Relaxed point defects in Bi7Ta3O18 (C2/m)

Each is one defect in a periodic cell, named by the atoms that it adds and removes. Nearby atoms may have rearranged, and its site needn't be the most stable one. Unless it was free, the lattice is the bulk crystal's, which may come from another functional.

Nb in place of one Bi atom (Bi27NbO72Ta12, charge +2), loosely relaxed in r2SCAN:
112
Lattice="0.4301 -7.6121 -6.6462 0.4301 7.6121 -6.6462 16.145 -3.8061 0.0061" pbc="T T T"
Ta 8.909 -1.905 -13.249
O 10.751 -2.267 -12.716
Bi 2.496 0.001 -12.282
O 4.605 0.001 -12.102
Bi 12.21 -3.782 -12.035
O 8.36 -1.532 -11.389
O 3.108 -2.213 -11.136
O 12.973 -1.615 -10.962
Bi 5.405 -1.848 -10.928
Ta 15.016 -5.718 -10.773
Ta 15.03 -1.886 -10.773
O 14.62 -3.801 -10.435
O 6.501 -3.904 -10.082
Bi 8.786 -3.822 -10.109
O 16.769 -5.654 -10.032
O 11.3 -3.805 -10.01
O 16.775 -1.954 -10.032
O 10.913 0.015 -9.888
Bi 8.661 0.004 -9.78
O 2.546 0.001 -9.709
O 6.173 0.003 -9.687
Ta 2.38 -1.876 -9.161
Ta 2.387 1.874 -9.156
O 4.497 -5.429 -9.022
Bi 12.049 -5.69 -8.876
Bi 12.078 -1.897 -8.871
Bi 12.092 1.905 -8.877
O 14.366 -5.991 -8.781
O 2.302 -3.8 -8.811
O 4.383 -1.782 -8.838
O 14.369 -1.61 -8.785
O 14.393 1.599 -8.779
O 4.387 1.791 -8.838
O 2.299 3.801 -8.815
O 8.887 -5.355 -8.53
O 8.779 -2.258 -8.519
O 8.766 2.257 -8.524
Bi 5.751 -3.95 -7.811
Nb 5.435 0.001 -7.799
Bi 5.754 3.946 -7.814
O 12.888 -3.812 -7.727
Bi 14.999 -3.807 -7.641
O 2.222 -6.081 -7.35
O 1.848 -1.517 -7.378
O 1.853 1.515 -7.376
O 2.234 6.081 -7.351
Bi 14.827 -7.6 -7.271
Bi 14.836 -0.004 -7.257
O 6.511 -5.981 -7.168
O 12.763 -0.007 -7.164
O 12.758 -7.598 -7.138
O 6.536 -1.38 -7.127
O 6.536 1.379 -7.119
O 8.894 -7.61 -6.918
O 8.99 -0.001 -6.86
Ta 8.481 -5.703 -6.603
Ta 8.526 -1.912 -6.6
Ta 8.527 1.912 -6.601
O 7.881 -3.791 -6.385
O 7.888 3.791 -6.381
O 4.142 0 -6.291
O 10.32 -5.329 -6.076
O 4.355 -3.913 -6.062
O 10.336 -2.274 -6.079
O 10.345 2.271 -6.101
O 4.356 3.908 -6.063
O 14.886 -9.875 -5.993
O 14.903 -5.302 -5.959
Bi 2.265 -3.859 -5.993
O 14.88 -2.296 -5.963
O 14.873 2.267 -5.995
Bi 2.265 3.857 -5.994
Bi 2.074 -0.008 -5.757
Bi 11.31 -7.608 -5.381
Bi 11.788 -3.826 -5.387
Bi 11.312 0 -5.378
O 7.936 -6.076 -4.742
O 7.903 -1.572 -4.734
O 7.928 1.572 -4.731
O 14.8 -7.592 -4.564
O 2.696 -2.169 -4.578
O 14.794 -0.012 -4.571
O 2.698 2.174 -4.573
O 2.679 -5.404 -4.492
Bi 5.111 -1.948 -4.418
Bi 5.097 1.949 -4.415
O 12.567 -5.972 -4.312
Bi 4.976 -5.758 -4.29
O 12.559 -1.633 -4.299
O 12.537 1.622 -4.305
Ta 14.624 -5.706 -4.109
Ta 14.606 -1.899 -4.108
O 14.191 -3.804 -3.733
Bi 8.359 -3.791 -3.461
O 10.87 -3.801 -3.358
O 6.075 -3.708 -3.435
O 0.251 -1.758 -3.331
O 5.648 -0.001 -3.283
O 10.416 -0.015 -3.274
O 0.243 1.766 -3.331
Bi 8.195 -0.001 -3.128
O 2.459 0.001 -2.921
Ta 2.035 -1.909 -2.582
Ta 2.025 1.908 -2.583
O 4.07 -2.188 -2.38
Bi 11.623 -1.914 -2.238
O 13.96 -1.596 -2.128
O 8.465 -2.26 -1.881
Bi 4.728 0.001 -1.25
O 12.47 -3.794 -1.085
Bi 14.567 -3.794 -0.99
O 6.085 -1.632 -0.529

Nb in place of one Bi atom (Bi27NbO72Ta12), loosely relaxed in r2SCAN:
112
Lattice="0.4301 -7.6121 -6.6462 0.4301 7.6121 -6.6462 16.145 -3.8061 0.0061" pbc="T T T"
O 10.869 -2.276 -12.901
Bi 2.399 0.074 -12.387
O 4.46 -0.088 -12.112
Bi 12.175 -3.798 -12.019
O 8.7 -1.534 -11.325
O 3.071 -2.266 -11.212
Bi 5.321 -1.912 -11.124
O 12.947 -1.633 -10.911
Ta 14.923 -5.724 -10.684
Ta 14.982 -1.899 -10.721
O 14.561 -3.804 -10.304
Bi 8.795 -3.699 -10.153
O 0.674 -1.645 -10.112
O 6.074 0.28 -10.065
O 0.653 1.721 -10.055
O 11.267 -3.719 -9.992
O 6.545 -3.853 -9.943
Bi 8.676 0.022 -9.779
O 10.859 0.048 -9.762
O 2.831 0.032 -9.573
Ta 2.362 -1.858 -9.278
Ta 2.369 1.934 -9.191
O 4.451 -5.387 -9.022
O 4.423 -2.127 -9.024
O 2.13 -3.79 -8.882
Bi 11.987 1.927 -8.899
Bi 12.043 -1.865 -8.793
O 4.35 2.2 -8.837
O 2.103 3.835 -8.846
O 14.563 -5.998 -8.697
Bi 11.627 -5.602 -8.723
O 14.377 -1.585 -8.726
O 14.391 1.619 -8.715
O 9.402 -5.321 -8.634
O 8.883 -2.157 -8.571
O 8.861 2.287 -8.454
Bi 5.669 3.764 -7.937
O 7.084 -6.139 -7.801
Bi 5.53 -3.777 -7.798
Bi 5.194 0.004 -7.81
Bi 5.317 -7.379 -7.686
O 12.833 -3.751 -7.633
Bi 14.933 -3.846 -7.631
O 2.222 -6.11 -7.402
O 2.048 -1.526 -7.397
O 2.026 1.535 -7.365
O 2.081 6.159 -7.387
Bi 14.822 -7.572 -7.186
Bi 14.793 0.031 -7.194
O 12.687 -7.703 -7.128
O 6.567 -1.555 -7.061
O 12.718 0.017 -7.106
O 6.473 1.65 -7.068
O 9.162 -7.658 -6.984
O 8.907 0.03 -6.848
Ta 8.637 -5.703 -6.726
Ta 8.469 -9.491 -6.633
Ta 8.498 -1.899 -6.623
Ta 8.431 1.929 -6.579
O 10.626 -5.399 -6.384
O 8.091 -3.843 -6.428
Bi 2.404 -3.67 -6.293
O 7.962 3.842 -6.272
O 10.422 -2.25 -6.233
O 4.323 3.898 -6.181
Bi 2.217 3.767 -6.056
O 5.291 -5.53 -6.049
O 14.799 -9.927 -5.914
O 14.771 -5.333 -5.928
O 14.864 -2.288 -5.905
O 10.234 2.25 -5.877
O 14.795 2.276 -5.939
O 4.144 -0.06 -5.697
Bi 2.019 0.019 -5.627
Bi 11.246 -7.656 -5.389
Bi 11.784 -3.763 -5.395
Bi 11.285 0.031 -5.307
O 8.354 -6.11 -4.861
O 8.128 -1.615 -4.696
O 7.701 1.542 -4.683
O 2.663 -2.115 -4.592
O 2.552 2.181 -4.606
O 2.819 -5.41 -4.517
O 14.862 0.002 -4.459
O 14.77 -7.606 -4.445
Bi 4.89 -1.819 -4.418
Bi 5.324 1.902 -4.36
Nb 4.794 -5.797 -4.286
O 12.552 1.581 -4.278
O 12.521 -5.983 -4.232
O 12.545 -1.594 -4.243
Ta 14.572 -5.7 -4.054
Ta 14.588 -1.895 -4.062
O 14.128 -3.8 -3.681
O 5.801 -4.279 -3.645
Bi 8.355 -3.841 -3.5
O 10.619 -3.88 -3.424
O 0.225 -1.687 -3.38
O 16.335 -2.118 -3.274
O 5.616 -0.069 -3.28
O 10.4 0.036 -3.175
Bi 8.16 -0.041 -3.078
O 2.408 0.014 -3.018
Ta 1.992 -1.873 -2.562
Ta 2.017 1.923 -2.625
O 3.983 -2.216 -2.359
Bi 11.66 -1.8 -2.111
O 13.937 -1.56 -2.069
O 8.223 -2.295 -1.917
O 12.42 -3.765 -1.1
Bi 14.512 -3.833 -0.946
O 6.153 -1.393 -0.233

Nb in place of one Bi atom (Bi27NbO72Ta12, charge +1, atomic moments summing to 0.8 μB), loosely relaxed in r2SCAN:
112
Lattice="0.4301 -7.6121 -6.6462 0.4301 7.6121 -6.6462 16.145 -3.8061 0.0061" pbc="T T T"
O 10.988 -2.237 -13.003
Bi 2.417 0.002 -12.307
O 4.521 -0.004 -12.161
Bi 12.293 -3.776 -12.026
O 8.712 -1.513 -11.497
O 3.074 -2.206 -11.085
Bi 5.29 -1.876 -10.948
O 12.984 -1.597 -10.902
Ta 15.008 -5.702 -10.676
Ta 15.018 -1.892 -10.665
O 14.572 -3.797 -10.332
Bi 8.837 -3.816 -10.189
O 6.439 -3.927 -10.103
O 11.214 -3.774 -10.019
O 0.648 -1.735 -9.933
O 0.654 1.73 -9.949
O 5.972 0.007 -9.762
Bi 8.73 0.01 -9.787
O 10.892 -0.02 -9.749
O 2.746 -0.004 -9.423
Ta 2.393 -1.906 -9.105
Ta 2.399 1.894 -9.104
O 4.472 -5.442 -8.942
O 4.436 2.079 -8.867
O 4.449 -2.05 -8.844
Bi 12.041 -1.942 -8.791
Bi 12.027 1.88 -8.775
O 14.359 -6.025 -8.711
Bi 12.01 -5.698 -8.744
O 8.993 -5.365 -8.656
O 2.199 -3.833 -8.746
O 14.379 -1.591 -8.695
O 14.341 1.597 -8.694
O 8.845 2.235 -8.653
O 2.171 3.818 -8.734
O 8.846 -2.243 -8.647
Bi 5.708 -3.892 -7.87
Bi 5.694 3.856 -7.893
Nb 5.554 -0.014 -7.795
O 12.88 -3.82 -7.64
Bi 15.042 -3.774 -7.467
O 2.086 -6.086 -7.297
O 1.97 -1.655 -7.258
O 1.962 1.637 -7.265
O 2.119 6.063 -7.272
Bi 14.76 -7.615 -7.225
O 6.661 -6.01 -7.214
Bi 14.799 0.007 -7.17
O 6.637 1.41 -7.178
O 9.034 -7.606 -7.055
O 12.676 -7.565 -7.093
O 6.641 -1.416 -7.149
O 9.069 0.006 -7.062
O 12.717 0.034 -7.085
Ta 8.595 -5.709 -6.721
Ta 8.667 -1.913 -6.689
Ta 8.662 1.914 -6.698
O 4.194 0.017 -6.522
O 8.075 3.803 -6.465
O 10.538 -5.351 -6.355
O 8.087 -3.791 -6.426
O 10.529 -2.268 -6.343
O 10.505 2.294 -6.319
O 4.249 -3.893 -6.117
O 4.259 3.897 -6.126
Bi 2.157 -3.856 -6.028
Bi 2.172 3.844 -6.012
O 14.834 -9.881 -5.891
O 14.778 -5.306 -5.864
O 14.75 -2.247 -5.888
O 14.857 2.284 -5.892
Bi 1.961 -0.006 -5.744
Bi 11.847 -3.834 -5.408
Bi 11.29 -7.613 -5.341
Bi 11.347 -0.004 -5.277
O 8.306 -6.057 -4.81
O 8.246 -1.526 -4.826
O 8.205 1.533 -4.832
O 2.632 -5.432 -4.46
O 2.603 -2.293 -4.459
O 2.657 2.264 -4.469
O 14.855 -7.597 -4.399
Bi 4.895 -1.964 -4.403
O 14.835 0.002 -4.426
Bi 4.938 1.965 -4.406
Bi 4.854 -5.747 -4.341
O 12.544 1.617 -4.262
O 12.532 -6.002 -4.242
O 12.521 -1.593 -4.238
Ta 14.55 -5.716 -4.018
Ta 14.488 -1.873 -3.991
Bi 8.37 -3.842 -3.6
O 14.124 -3.798 -3.636
O 5.992 -3.672 -3.469
O 10.719 -3.833 -3.402
O 5.573 0.003 -3.355
O 0.229 1.681 -3.341
O 16.337 -5.482 -3.245
Bi 8.216 0.023 -3.2
O 10.41 -0.013 -3.124
O 2.454 -0.012 -2.81
Ta 1.937 1.882 -2.555
Ta 1.948 -1.901 -2.523
O 4.018 -2.199 -2.305
Bi 11.146 -1.999 -2.08
O 8.797 -2.259 -2.004
O 14.053 -1.606 -2.026
Bi 4.823 0.01 -1.276
O 12.396 -3.816 -1.013
Bi 14.495 -3.742 -0.964
O 6.309 -1.601 -0.728
Ta 8.139 -1.902 -0.057

Nb in place of one Bi atom (Bi27NbO72Ta12, charge +2), loosely relaxed in HSE06:
112
Lattice="0.4301 -7.6121 -6.6462 0.4301 7.6121 -6.6462 16.145 -3.8061 0.0061" pbc="T T T"
Ta 8.857 -1.907 -13.201
O 10.785 -2.208 -12.724
Bi 2.683 0.3 -12.185
Bi 12.153 -3.796 -12.048
O 3.197 -2.165 -11.261
Bi 5.499 -2.015 -11.22
O 8.494 -1.622 -11.248
O 12.984 -1.637 -10.936
Ta 15.076 -5.706 -10.753
Ta 15.034 -1.918 -10.739
O 14.583 -3.827 -10.41
O 6.511 -3.781 -10.261
Bi 8.743 -3.769 -10.188
O 0.71 -1.712 -10.08
O 11.343 -3.816 -10.003
O 6.325 0.195 -9.969
O 16.725 -2.118 -9.942
O 10.942 -0.064 -9.825
O 2.868 0.059 -9.717
Bi 8.77 -0.175 -9.554
Ta 2.48 -1.858 -9.273
Ta 2.4 1.952 -9.198
O 4.509 -5.391 -9.063
O 4.51 -2.163 -9.074
O 2.223 -3.761 -8.97
Bi 12.134 -5.722 -8.916
O 2.107 3.839 -8.853
O 14.425 -6.024 -8.772
Bi 12.094 -1.98 -8.84
Bi 12.162 1.839 -8.827
O 14.355 -1.622 -8.741
O 14.43 1.592 -8.742
O 4.245 2.194 -8.601
O 8.586 -5.355 -8.493
O 8.756 -2.244 -8.544
O 8.946 2.272 -8.432
Bi 5.664 -3.706 -7.974
Bi 5.632 3.694 -8.01
Bi 5.248 0.054 -7.862
O 12.908 -3.816 -7.639
Bi 15.001 -3.784 -7.577
O 2.133 -1.438 -7.476
O 2.268 -5.947 -7.392
O 1.87 1.469 -7.422
O 2.286 6.098 -7.379
O 12.745 -7.67 -7.156
Bi 14.812 -7.611 -7.247
Bi 14.829 -0.014 -7.241
O 12.758 0.105 -7.16
O 6.531 1.623 -7.073
O 6.531 -1.575 -6.985
O 8.904 -0.012 -6.905
O 8.864 -7.606 -6.84
O 6.401 -6.062 -6.732
Ta 8.5 -5.688 -6.648
Ta 8.474 1.894 -6.57
Ta 8.457 -1.941 -6.536
O 4.195 -3.504 -6.359
O 7.993 -3.811 -6.267
O 10.398 -2.282 -6.276
O 8.018 3.797 -6.232
O 4.421 3.984 -6.216
O 10.293 -5.365 -6.09
Bi 2.145 -3.799 -6.104
Bi 2.299 3.94 -6.086
O 14.902 -9.895 -5.955
O 10.34 2.196 -5.978
O 14.884 2.26 -5.974
O 14.904 -5.349 -5.95
O 14.887 -2.27 -5.945
O 4.167 -0.108 -5.7
Bi 2.044 0.085 -5.741
O 4.365 -7.272 -5.528
Bi 11.695 -3.775 -5.411
Bi 11.327 -7.676 -5.334
Bi 11.316 0.032 -5.35
Nb 5.891 -6.132 -4.751
O 7.848 -6.128 -4.662
Bi 4.824 -2.085 -4.676
O 8.21 -1.58 -4.654
O 7.935 1.511 -4.688
O 2.44 -5.309 -4.568
O 2.641 -2.232 -4.589
O 2.686 2.198 -4.647
O 14.832 -7.619 -4.479
O 14.838 -0.007 -4.496
Bi 5.126 1.795 -4.385
O 12.569 -1.662 -4.284
O 12.59 1.6 -4.302
O 12.583 -6.002 -4.246
Ta 14.623 -5.709 -4.096
Ta 14.631 -1.91 -4.079
O 5.612 -4.496 -4.011
O 14.211 -3.807 -3.738
O 10.636 -3.743 -3.398
Bi 8.473 -3.804 -3.322
O 0.237 -1.692 -3.34
O 0.26 1.724 -3.349
O 10.531 0.049 -3.201
O 5.824 0.078 -3.172
Bi 8.211 -0.005 -3.114
O 2.46 0.026 -2.954
Ta 2.01 -1.878 -2.564
Ta 2.06 1.946 -2.64
O 4.039 -2.227 -2.417
Bi 11.691 -1.856 -2.218
O 13.979 -1.575 -2.124
O 8.36 -2.282 -1.802
Bi 4.755 -0.098 -1.272
O 12.497 -3.812 -1.151
Bi 14.584 -3.823 -0.941
O 6.067 -1.548 -0.265

Nb in place of one Bi atom (Bi27NbO72Ta12, charge +1, atomic moments summing to 0.9 μB), loosely relaxed in HSE06:
112
Lattice="0.4301 -7.6121 -6.6462 0.4301 7.6121 -6.6462 16.145 -3.8061 0.0061" pbc="T T T"
Ta 8.912 -1.914 -13.274
O 10.712 -2.299 -12.628
Bi 2.55 0.048 -12.399
O 4.654 0.192 -12.156
Bi 12.148 -3.845 -11.921
O 8.355 -1.535 -11.363
O 3.172 -2.121 -11.279
Bi 5.483 -1.795 -11.091
O 12.969 -1.629 -10.905
Ta 14.976 -5.73 -10.687
Ta 14.978 -1.912 -10.719
Nb 5.111 1.742 -10.748
O 14.578 -3.817 -10.328
Bi 8.807 -3.696 -10.197
O 6.603 -3.875 -10.111
O 0.722 -1.69 -10.098
O 16.764 -2.097 -9.972
O 11.285 -3.751 -9.918
O 6.096 0.103 -9.921
O 10.866 -0.064 -9.806
Bi 8.67 -0.013 -9.785
O 2.897 0.058 -9.665
Ta 2.419 -1.847 -9.275
Ta 2.34 1.925 -9.18
O 4.509 -2.178 -9.067
O 4.489 -5.404 -9.03
O 2.217 -3.762 -8.903
Bi 12.062 1.935 -8.868
O 4.356 2.176 -8.892
O 2.134 3.831 -8.826
O 14.554 -6.002 -8.716
Bi 12.072 -1.875 -8.735
O 14.365 -1.606 -8.716
O 14.387 1.601 -8.71
Bi 11.511 -5.596 -8.597
O 9.241 -5.351 -8.596
O 8.764 -2.193 -8.601
O 8.867 2.262 -8.452
Bi 5.665 -3.801 -7.996
Bi 5.703 3.88 -7.903
Bi 5.239 -0.045 -7.785
Bi 14.929 -3.876 -7.598
O 12.845 -3.774 -7.576
O 2.074 -1.441 -7.461
O 2.24 -5.972 -7.367
O 2.061 1.516 -7.367
O 2.251 6.164 -7.395
O 6.787 -6.089 -7.311
O 12.681 -7.723 -7.16
Bi 14.765 -7.572 -7.243
Bi 14.808 -0.022 -7.189
O 12.742 -0.009 -7.094
O 6.477 1.579 -6.993
O 9.009 -7.669 -6.947
O 6.579 -1.572 -6.939
O 8.906 0.014 -6.892
Ta 8.562 -5.717 -6.662
Ta 8.538 -1.909 -6.633
Ta 8.441 1.902 -6.603
O 10.616 -5.41 -6.42
O 8.156 -3.841 -6.38
O 10.477 -2.277 -6.381
O 4.162 -3.528 -6.348
O 7.896 3.803 -6.334
Bi 2.15 -3.881 -6.161
O 4.412 3.878 -6.237
Bi 2.315 3.854 -6.046
O 14.835 -9.928 -5.903
O 14.803 -5.37 -5.915
O 14.902 -2.276 -5.902
O 14.897 2.263 -5.926
O 10.201 2.253 -5.846
Bi 2.048 0.029 -5.684
O 4.144 -0.124 -5.633
Bi 11.762 -3.767 -5.428
Bi 11.282 -7.66 -5.289
Bi 11.361 0.048 -5.273
O 8.475 -6.077 -4.781
Bi 4.821 -2.063 -4.662
O 8.343 -1.631 -4.692
O 7.746 1.511 -4.679
O 2.606 -2.208 -4.583
O 2.527 2.234 -4.608
O 2.674 -5.321 -4.535
Bi 5.481 1.803 -4.511
O 14.809 -7.621 -4.425
O 14.836 -0.01 -4.449
O 12.605 1.616 -4.378
O 12.547 -1.614 -4.25
O 12.539 -6.022 -4.223
O 5.796 -4.435 -4.124
Ta 14.636 -1.917 -4.052
Ta 14.592 -5.717 -4.038
O 14.158 -3.814 -3.71
Bi 8.432 -3.877 -3.464
O 10.602 -3.945 -3.447
O 16.352 -2.09 -3.252
O 0.225 -1.712 -3.336
O 5.817 -0.003 -3.271
Bi 8.228 -0.124 -3.106
O 10.493 0.053 -3.119
O 2.413 0.025 -2.975
Ta 2.085 1.956 -2.663
Ta 2.022 -1.89 -2.597
O 4.016 -2.24 -2.422
Bi 11.704 -1.779 -2.145
O 13.925 -1.552 -2.096
O 8.429 -2.305 -1.871
Bi 4.866 0.035 -1.314
O 12.436 -3.82 -1.101
Bi 14.524 -3.863 -0.888
O 6.099 -1.608 -0.49

Nb in place of one Bi atom (Bi27NbO72Ta12), loosely relaxed in HSE06:
112
Lattice="0.4301 -7.6121 -6.6462 0.4301 7.6121 -6.6462 16.145 -3.8061 0.0061" pbc="T T T"
O 10.88 -2.259 -12.857
Bi 2.407 0.085 -12.446
O 4.445 -0.125 -12.145
Bi 12.153 -3.801 -12.006
O 8.699 -1.532 -11.328
O 3.069 -2.291 -11.198
Bi 5.28 -1.889 -11.11
O 12.949 -1.651 -10.904
Ta 14.916 -5.726 -10.668
Ta 14.988 -1.901 -10.713
O 14.59 -3.805 -10.292
Bi 8.783 -3.676 -10.126
O 0.666 -1.692 -10.091
O 6.031 0.267 -10.094
O 11.268 -3.73 -9.988
O 0.65 1.747 -10.044
O 6.561 -3.889 -9.906
Bi 8.686 0.018 -9.803
O 10.852 0.06 -9.785
O 2.796 0.021 -9.562
Ta 2.358 -1.86 -9.286
Ta 2.371 1.927 -9.199
O 4.453 -5.381 -9.037
O 4.424 -2.122 -9.023
O 2.16 -3.793 -8.872
Bi 11.966 1.925 -8.921
O 2.136 3.832 -8.867
Bi 12.072 -1.868 -8.799
O 4.341 2.171 -8.828
O 14.555 -5.994 -8.68
Bi 11.596 -5.59 -8.732
O 14.37 -1.574 -8.73
O 14.395 1.625 -8.703
O 9.404 -5.302 -8.63
O 8.886 -2.14 -8.568
O 8.903 2.288 -8.444
Bi 5.623 3.734 -7.958
O 7.099 -6.139 -7.764
Bi 5.493 -3.778 -7.796
Bi 5.228 0.007 -7.815
Bi 5.353 -7.383 -7.693
Bi 14.906 -3.87 -7.6
O 12.825 -3.73 -7.637
O 2.235 -6.107 -7.421
O 2.054 -1.542 -7.401
O 2.022 1.543 -7.375
O 2.06 6.164 -7.417
Bi 14.806 -7.569 -7.188
Bi 14.771 0.025 -7.203
O 12.686 -7.74 -7.139
O 6.579 -1.558 -7.059
O 12.716 0 -7.108
O 6.497 1.654 -7.103
O 9.183 -7.651 -6.955
O 8.897 0.036 -6.829
Ta 8.65 -5.699 -6.714
Ta 8.48 -9.489 -6.636
Ta 8.5 -1.893 -6.618
Ta 8.439 1.935 -6.581
O 10.635 -5.4 -6.385
O 8.129 -3.838 -6.429
Bi 2.409 -3.639 -6.328
O 7.983 3.847 -6.291
O 10.419 -2.251 -6.228
O 4.308 3.894 -6.197
Bi 2.224 3.756 -6.056
O 5.256 -5.545 -6.046
O 14.801 -9.929 -5.898
O 14.739 -5.347 -5.916
O 14.869 -2.281 -5.891
O 10.232 2.249 -5.869
O 14.778 2.277 -5.917
O 4.151 -0.064 -5.712
Bi 2.041 0.03 -5.653
Bi 11.254 -7.678 -5.395
Bi 11.757 -3.762 -5.408
Bi 11.313 0.035 -5.294
O 8.357 -6.096 -4.859
O 8.152 -1.607 -4.693
O 7.695 1.547 -4.687
O 2.666 -2.106 -4.6
O 2.526 2.181 -4.615
O 2.825 -5.432 -4.504
O 14.75 -7.608 -4.434
Bi 4.867 -1.789 -4.402
O 14.834 0.004 -4.444
Nb 4.78 -5.798 -4.297
O 12.555 1.582 -4.26
Bi 5.36 1.919 -4.335
O 12.522 -5.98 -4.211
O 12.548 -1.596 -4.231
Ta 14.59 -1.895 -4.059
Ta 14.56 -5.704 -4.036
O 5.751 -4.298 -3.659
O 14.163 -3.798 -3.678
O 10.589 -3.931 -3.457
Bi 8.374 -3.842 -3.46
O 0.219 -1.72 -3.388
O 16.332 -2.079 -3.268
O 5.617 -0.038 -3.283
O 10.396 0.079 -3.185
Bi 8.181 -0.05 -3.105
O 2.378 0.017 -3.029
Ta 1.982 -1.876 -2.582
Ta 2.019 1.924 -2.647
O 3.972 -2.196 -2.364
Bi 11.702 -1.785 -2.096
O 13.934 -1.548 -2.068
O 8.312 -2.283 -1.905
O 12.412 -3.745 -1.114
Bi 14.486 -3.851 -0.911
O 6.196 -1.379 -0.271
